Relaxed surfaces of Ge6As9Al5SiGa3 (Cm)

Miller indices refer to the conventional cell with roughly a = 6.9 Å, b = 12.0 Å, c = 13.3 Å, beta = 100.0°. A slab's termination, or an adsorbate's site, needn't be the most stable one. Unless it was free, the lattice is the bulk crystal's, which may come from another functional.

A (010) slab (10 Al, 18 As, 6 Ga, 12 Ge and 2 Si atoms), relaxed in r2SCAN:
48
Lattice="6.9405 0 0 2.3065 13.1431 0 0 0 23.9727" pbc="T T F"
Ge 2.423 0.7 6.535
As 4.697 4.069 6.715
As 2.308 10.679 6.665
As 7.029 7.321 6.959
Ga 2.582 3.048 7.378
Al 7.248 9.689 7.547
Ge 2.649 12.945 7.495
Al 4.875 6.285 7.55
Ge 3.315 0.116 8.824
Al 3.278 10.02 8.82
Ga 5.705 3.339 8.868
Ge 5.692 0.851 8.985
As 1.103 4.23 9.002
Si 8.028 6.615 8.966
As 3.338 7.487 9.037
As 5.637 10.756 8.997
Ge 2.216 0.853 10.901
As 4.578 4.154 10.943
As 6.916 7.458 10.937
As 2.218 10.743 10.937
Ge 6.831 0.084 11.032
Ga 2.253 3.317 11.021
Al 4.57 6.582 11.011
Al 6.836 9.963 10.998
Ge 3.36 0.084 12.94
Ga 5.723 3.317 12.952
As 1.108 4.154 13.029
Al 8.041 6.582 12.962
As 3.445 7.458 13.036
Al 3.366 9.963 12.974
As 5.688 10.743 13.035
Ge 5.686 0.853 13.072
As 6.808 7.487 14.936
Ge 2.222 0.851 14.987
As 4.573 4.23 14.97
Si 4.558 6.615 15.006
As 2.167 10.756 14.975
Ge 6.785 0.116 15.149
Ga 2.235 3.339 15.104
Al 6.748 10.02 15.153
Al 1.405 6.285 16.422
Al 3.778 9.689 16.426
Ge 6.119 12.945 16.478
Ga 6.052 3.048 16.595
As 3.559 7.321 17.014
As 1.226 4.069 17.258
As 5.778 10.679 17.308
Ge 5.893 0.7 17.438

A (110) slab (20 Al, 36 As, 12 Ga, 24 Ge and 4 Si atoms), relaxed in r2SCAN with the first 36 atoms held:
96
Lattice="13.3439 0 0 -1.1997 13.8214 0 0 0 25.8226" pbc="T T F"
Ge 11.538 4.475 10.807
Ge 10.938 11.386 10.807
Ge 12.135 6.852 10.932
Ge 11.535 13.763 10.932
As 1.842 0.158 11.321
As 1.242 7.069 11.321
Al 2.429 2.528 11.415
Al 1.83 9.439 11.415
As 4.867 2.727 11.764
As 4.267 9.637 11.764
Al 5.506 5.123 11.93
Al 4.906 12.034 11.93
As 7.892 5.331 12.293
As 7.292 12.242 12.293
Ga 9.117 0.793 12.427
Ga 8.518 7.703 12.427
Ge 11.538 1.011 12.778
Ge 10.938 7.922 12.778
Ge 12.134 3.38 12.911
Ge 11.534 10.29 12.911
As 1.246 3.59 13.281
As 0.646 10.501 13.281
Al 1.827 5.958 13.427
Al 1.227 12.869 13.427
As 4.258 6.158 13.814
As 3.658 13.069 13.814
Al 5.506 1.646 13.909
Al 4.906 8.557 13.909
As 7.892 1.852 14.273
As 7.292 8.763 14.273
Ga 8.524 4.224 14.394
Ga 7.925 11.134 14.394
Ge 10.944 4.443 14.779
Ge 10.344 11.354 14.779
Ge 11.535 6.815 14.886
Ge 10.935 13.726 14.886
As 2.475 0.06 7.133
Ge 12.137 13.149 7.119
As 0.913 7.308 7.498
As 4.854 9.503 7.832
As 5.557 2.663 7.86
Al 3.114 2.188 8.033
As 8.659 5.222 8.072
Al 2.393 9.14 8.077
As 7.969 12.093 8.074
Al 6.323 4.917 8.526
Al 5.646 11.763 8.491
Ge 12.564 3.576 8.619
Ga 9.489 7.442 8.679
Ge 12.292 1.022 8.769
Ge 12.031 8.197 8.772
Ge 12.192 10.785 8.763
Ga 9.885 0.449 8.86
As 1.705 3.664 9.315
Al 2.176 6.084 9.291
Al 1.808 13.095 9.341
As 1.234 10.733 9.425
As 4.733 6.298 9.803
Si 6.105 1.72 9.939
Si 5.482 8.584 9.917
As 4.245 13.232 9.862
As 7.889 8.776 10.237
As 8.448 1.911 10.289
Ga 9.121 4.346 10.384
Ga 8.502 11.215 10.37
As 1.231 0.158 15.217
As 0.631 7.088 15.26
Al 1.713 2.568 15.496
Al 1.145 9.505 15.498
As 4.223 2.779 15.73
As 3.642 9.733 15.727
Si 4.878 5.088 15.874
Si 4.196 12.082 15.957
As 7.189 5.325 16.174
As 6.584 12.262 16.242
Ga 7.966 7.695 16.424
Ga 8.558 0.826 16.5
Ge 11.033 1.109 16.87
Al 1.569 5.614 16.929
Ge 10.384 7.533 16.93
Ge 11.018 10.056 16.935
Ge 11.564 3.582 16.975
Al 0.392 12.697 17.274
Al 4.76 8.305 17.381
Al 5.307 1.375 17.455
As 0.672 3.484 17.515
As 0.09 10.287 17.502
As 3.837 6.042 17.751
As 3.002 13.008 17.779
Ga 8.375 4.048 17.94
Ga 7.704 10.867 17.954
Ge 11.189 13.24 18.017
As 7.432 1.824 18.486
As 6.84 8.644 18.466
Ge 10.49 5.287 18.583
Ge 9.974 11.309 18.824

A (135) slab (30 Al, 54 As, 18 Ga, 36 Ge and 6 Si atoms), relaxed in r2SCAN with the first 48 atoms held:
144
Lattice="12.0191 0 0 -4.0007 22.6888 0 0 0 24.0694" pbc="T T F"
Ga 7.997 0.063 11.049
Ge 2.007 4.305 11.046
Ge 10.011 4.319 11.037
Ge -0.001 5.717 11.037
Ge 3.999 5.726 11.03
Ge 8.006 5.72 11.034
Al -0.009 11.377 11.049
Al 4.012 11.398 11.031
Al 7.987 11.4 11.033
As -1.973 15.667 11.028
As 1.964 15.667 11.03
Si -0.002 17.071 11.042
As -2.007 21.32 11.036
As 2 21.32 11.037
As 6.008 21.287 10.988
Ga -0.002 0.066 11.053
Ga 3.998 0.053 11.056
Ge 5.994 4.31 11.054
As 2.004 9.994 11.055
As 6.001 9.978 11.065
As 9.996 9.994 11.054
As 6.004 15.619 11.064
Al 4 17.091 11.07
Al 8.008 17.088 11.072
Ge 3.999 1.491 13.046
Ge 1.994 2.893 13.043
Ge 6.007 2.89 13.046
Ge 10.006 2.899 13.039
Al 1.976 8.573 13.042
Al 10.02 8.571 13.041
As 4.035 12.84 13.037
As 7.971 12.839 13.039
As -0.004 18.46 12.997
As 4.001 18.493 13.046
As 8.007 18.493 13.046
Ge -0.018 1.483 13.063
Ge 8.015 1.478 13.055
As -0.011 7.151 13.074
As 3.984 7.167 13.063
As 8.011 7.167 13.064
Al 5.998 8.55 13.058
As -0.008 12.792 13.073
Si 6.006 14.244 13.051
Al -2.012 14.264 13.079
Al 1.996 14.261 13.081
Ga -2.015 19.924 13.058
Ga 2.005 19.927 13.062
Ga 6.004 19.915 13.065
Ge 1.997 9.849 6.735
Ge 10.017 9.848 6.737
Ge 6.007 9.865 6.744
As -1.953 21.209 6.705
As 1.948 21.209 6.706
As 1.994 4.075 6.781
As 5.999 4.071 6.78
As 10.009 4.089 6.778
As -2.051 15.535 6.785
As 2.041 15.535 6.785
As 6.005 15.519 6.82
As 6.005 21.02 7.001
Ga -0.002 5.286 7.45
Ga 3.997 5.28 7.439
Ga 7.997 5.284 7.442
Al -0.005 16.57 7.513
Al 4.031 16.689 7.54
Al 7.978 16.689 7.541
Al 3.937 22.271 7.548
Al 8.075 22.268 7.547
Ge -0.002 10.928 7.613
Ge 3.995 10.94 7.601
Ge 8.019 10.939 7.602
Si -0.002 21.928 7.923
Al -1.994 14.312 8.902
Al 1.982 14.312 8.902
Al 6.004 14.275 8.93
Al -1.836 20.113 8.916
Al 1.83 20.113 8.916
As 3.998 1.384 9.006
As -0.007 1.477 9.022
As 8.003 1.481 9.023
Ga 2.017 2.894 8.962
Ga 5.977 2.899 8.965
Ga 10.01 2.927 8.962
Ge -0.008 7.163 9.043
Ge 4.002 7.158 9.025
Ge 7.997 7.157 9.031
Ge 1.999 8.597 8.953
Ge 6 8.605 8.959
Ge 10 8.594 8.954
As -0.006 12.874 9.086
As 3.986 12.883 9.078
As 8.021 12.883 9.078
As -0.004 18.416 9.093
As 3.977 18.573 9.081
As 8.034 18.572 9.083
Si 6.006 19.87 9.053
As 1.965 10.075 15.032
As 10.038 10.075 15.03
As -2.015 15.713 15.029
As 2.002 15.712 15.03
As 6.004 15.661 14.955
Ge -0.005 0.067 15.092
Ge 3.997 0.104 15.101
Ge 8 0.068 15.09
As 2.007 4.353 15.068
As 6.006 4.368 15.065
As 9.988 4.355 15.068
Al -0.011 5.757 15.148
Al 4.007 5.819 15.146
As 6.001 9.939 15.071
Si -0.008 11.432 15.065
Ge -1.99 21.337 15.092
Ge 1.983 21.338 15.094
Ge 6.006 21.339 15.078
Al 7.995 5.828 15.155
Al 4.063 11.461 15.157
Al 7.94 11.46 15.159
Ga -0.006 17.169 15.167
Ga 4 17.202 15.155
Ga 8.007 17.203 15.156
Ga -2.061 13.832 16.51
Ga 2.047 13.831 16.51
Al 1.997 2.471 16.6
Al 5.996 2.487 16.598
Al 10.006 2.461 16.586
Al 2.01 8.172 16.616
Al 9.991 8.176 16.617
Ga 6.002 13.822 16.559
Ge -2.014 19.471 16.641
Ge 2.007 19.471 16.641
Ge 6.006 19.476 16.636
As -0.008 12.594 17.106
As 4.099 7.17 17.176
As 7.903 7.178 17.184
Si 5.998 8.763 17.25
As -0.007 1.292 17.274
As 4.001 1.309 17.299
As 7.997 1.296 17.267
As -0.01 7.021 17.262
As 4.005 12.671 17.304
As 8 12.672 17.305
Ge -0.004 18.284 17.403
Ge 4.016 18.271 17.423
Ge 7.997 18.272 17.424

A (10-3) slab (30 Al, 54 As, 18 Ga, 36 Ge and 6 Si atoms), relaxed in r2SCAN with the first 48 atoms held:
144
Lattice="12.0125 0 0 0 22.7055 0 0 0 24.0637" pbc="T T F"
Ge 0 0.007 11.023
Ge 3.997 0.009 11.021
Ge 8.015 0.009 11.021
Ge 1.993 1.425 11.009
Ge 6.006 1.406 11.011
Ge 10.02 1.425 11.009
Ga 0 5.674 10.998
Ga 3.997 5.668 11.009
Ga 8.015 5.668 11.009
As 2.002 7.1 11.021
As 10.011 7.1 11.021
Al 4.006 11.332 10.987
Al 8.007 11.332 10.987
Si 0 11.356 11.013
As 1.968 12.757 11.028
As 6.006 12.807 10.994
As 10.044 12.757 11.028
Al 0 17.046 11.014
Al 4.02 17.023 11.028
Al 7.992 17.023 11.028
As 2.013 18.431 11.006
As 6.006 18.445 10.995
As 9.999 18.431 11.006
As 6.006 7.136 11.067
Ga 2.009 2.838 13.017
Ga 6.006 2.845 13.006
Ga 10.004 2.838 13.017
As 4.005 4.271 13.029
As 8.008 4.271 13.029
Al 2 8.502 12.996
Si 6.006 8.526 13.022
Al 10.012 8.502 12.996
As 4.038 9.927 13.037
As 7.975 9.927 13.037
As 0 9.978 13.002
Al 1.986 14.193 13.037
Al 6.006 14.216 13.023
Al 10.027 14.193 13.037
As 0 15.615 13.004
As 3.993 15.601 13.015
As 8.019 15.601 13.015
Ge 2.009 19.885 13.029
Ge 6.006 19.883 13.032
Ge 10.004 19.885 13.029
Ge 0 21.282 13.02
Ge 4.013 21.301 13.017
Ge 7.999 21.301 13.017
As 0 4.306 13.076
Ge 1.99 7.323 6.644
Ge 10.023 7.323 6.644
Ge 6.006 7.31 6.662
As 2.001 1.601 6.802
As 6.006 1.592 6.764
As 10.012 1.601 6.802
As 1.996 12.926 6.763
As 10.016 12.926 6.763
Si 0 16.831 6.817
As 6.006 18.587 6.813
As 1.899 18.423 6.886
As 10.113 18.423 6.886
As 6.006 13.003 6.961
Ge 0 6.118 7.43
Ge 3.997 6.122 7.426
Ge 8.015 6.122 7.426
Al 0 0.419 7.486
Al 4.008 0.425 7.469
Al 8.005 0.425 7.469
Ga 0 11.775 7.507
Al 3.989 17.429 7.453
Al 8.024 17.429 7.453
Ga 3.953 11.765 7.558
Ga 8.06 11.765 7.558
Ga 2.002 8.393 8.912
Ga 6.006 8.425 8.897
Ga 10.01 8.393 8.912
Al 1.938 14.138 8.909
Al 10.075 14.138 8.909
Al 1.991 19.771 8.916
Al 6.006 19.85 8.931
Al 10.022 19.771 8.916
Ge 2.006 2.836 8.975
Ge 6.006 2.8 8.961
Ge 10.007 2.836 8.975
Ge 0 4.252 8.985
Ge 4.021 4.256 8.974
Ge 7.992 4.256 8.974
As 3.999 9.883 9.037
As 8.013 9.883 9.037
Si 6.006 14.167 9.002
As 4.034 15.525 9.035
As 7.979 15.525 9.035
As 0 15.66 8.998
As 0 21.232 9.004
As 3.979 21.247 8.999
As 8.033 21.247 8.999
As 0 9.935 9.111
As 2.003 1.419 15.042
As 10.009 1.419 15.042
Si 0 5.722 15.012
As 2.028 7.019 14.985
As 9.985 7.019 14.985
As 6.006 7.178 14.969
As 2.016 12.712 14.992
As 6.006 12.719 14.984
As 9.996 12.712 14.992
Ge 1.998 18.446 15.032
Ge 6.006 18.438 15.028
Ge 10.014 18.446 15.032
Ga 4.031 0.005 15.104
Ga 7.982 0.005 15.104
As 6.006 1.52 15.06
Al 4.176 5.478 15.15
Al 7.836 5.478 15.15
Al 0 11.318 15.138
Ge 0 16.998 15.103
Ge 3.997 17.004 15.113
Ge 8.015 17.004 15.113
Ga 0 22.672 15.099
Al 4.019 11.281 15.166
Al 7.994 11.281 15.166
Si 6.006 3.664 16.143
Al 2.068 3.319 16.515
Al 9.945 3.319 16.515
Al 1.972 8.902 16.526
Al 10.04 8.902 16.526
Ge 2.011 14.661 16.462
Ge 6.006 14.671 16.451
Ge 10.001 14.661 16.462
Al 6.006 9.022 16.552
Ga 2.008 20.317 16.622
Ga 6.006 20.32 16.617
Ga 10.004 20.317 16.622
As 0 4.569 17.062
As 0 10.074 17.247
As 3.961 10.056 17.282
As 8.051 10.056 17.282
Ge 0 15.736 17.319
Ge 4.008 15.75 17.33
Ge 8.005 15.75 17.33
As 0 21.518 17.288
As 4.007 21.528 17.283
As 8.005 21.528 17.283
As 4.055 4.381 17.36
As 7.957 4.381 17.36
